Relaxed crystal structures

HgTl3 (Pm-3m), relaxed in r2SCAN:
{"group": "Pm-3m", "cell": {"a": 4.864}, "sites": [["Hg", "1a", 0, 0, 0], ["Tl", "3c", 0, 0.5, 0.5]]}

HgCd3 (Pm-3m), relaxed in r2SCAN:
{"group": "Pm-3m", "cell": {"a": 4.448}, "sites": [["Hg", "1a", 0, 0, 0], ["Cd", "3c", 0, 0.5, 0.5]]}

Ag3Hg (Pm-3m), relaxed in r2SCAN:
{"group": "Pm-3m", "cell": {"a": 4.183}, "sites": [["Hg", "1a", 0, 0, 0], ["Ag", "3c", 0, 0.5, 0.5]]}

HgZn3 (Pm-3m), relaxed in r2SCAN:
{"group": "Pm-3m", "cell": {"a": 4.044}, "sites": [["Hg", "1a", 0, 0, 0], ["Zn", "3c", 0, 0.5, 0.5]]}

Au3Hg (Pm-3m), relaxed in r2SCAN:
{"group": "Pm-3m", "cell": {"a": 4.191}, "sites": [["Hg", "1a", 0, 0, 0], ["Au", "3c", 0, 0.5, 0.5]]}

AuHg3 (Pm-3m), relaxed in r2SCAN:
{"group": "Pm-3m", "cell": {"a": 4.436}, "sites": [["Au", "1a", 0, 0, 0], ["Hg", "3c", 0, 0.5, 0.5]]}

Mg3Hg (Pm-3m), relaxed in r2SCAN:
{"group": "Pm-3m", "cell": {"a": 4.353}, "sites": [["Hg", "1a", 0, 0, 0], ["Mg", "3c", 0, 0.5, 0.5]]}

Au3Hg (Pm-3m), relaxed in PBEsol:
{"group": "Pm-3m", "cell": {"a": 4.144}, "sites": [["Hg", "1a", 0, 0, 0], ["Au", "3c", 0, 0.5, 0.5]]}

Au3Hg (P63/mmc), relaxed in r2SCAN:
{"group": "P6_3/mmc", "cell": {"a": 5.898, "c": 4.875}, "sites": [["Hg", "2c", "1/3", "2/3", 0.25], ["Au", "6h", 0.8347, 0.6694, 0.25]]}

Au3Hg (P-3m1), relaxed in r2SCAN:
{"group": "P-3m1", "cell": {"a": 2.989, "c": 9.616}, "sites": [["Hg", "1a", 0, 0, 0], ["Au", "1b", 0, 0, 0.5], ["Au", "2d", "1/3", "2/3", 0.2589]]}

Au3Hg (Pmma), relaxed in r2SCAN:
{"group": "Pmma", "cell": {"a": 5.591, "b": 4.075, "c": 14.176}, "sites": [["Au", "2a", 0, 0, 0], ["Au", "2d", 0, 0.5, 0.5], ["Au", "2e", 0.25, 0, 0.3898], ["Au", "2e", 0.25, 0, 0.6068], ["Au", "4j", 0.0015, 0.5, 0.2835], ["Hg", "2e", 0.25, 0, 0.8265], ["Hg", "2f", 0.25, 0.5, 0.1085]]}
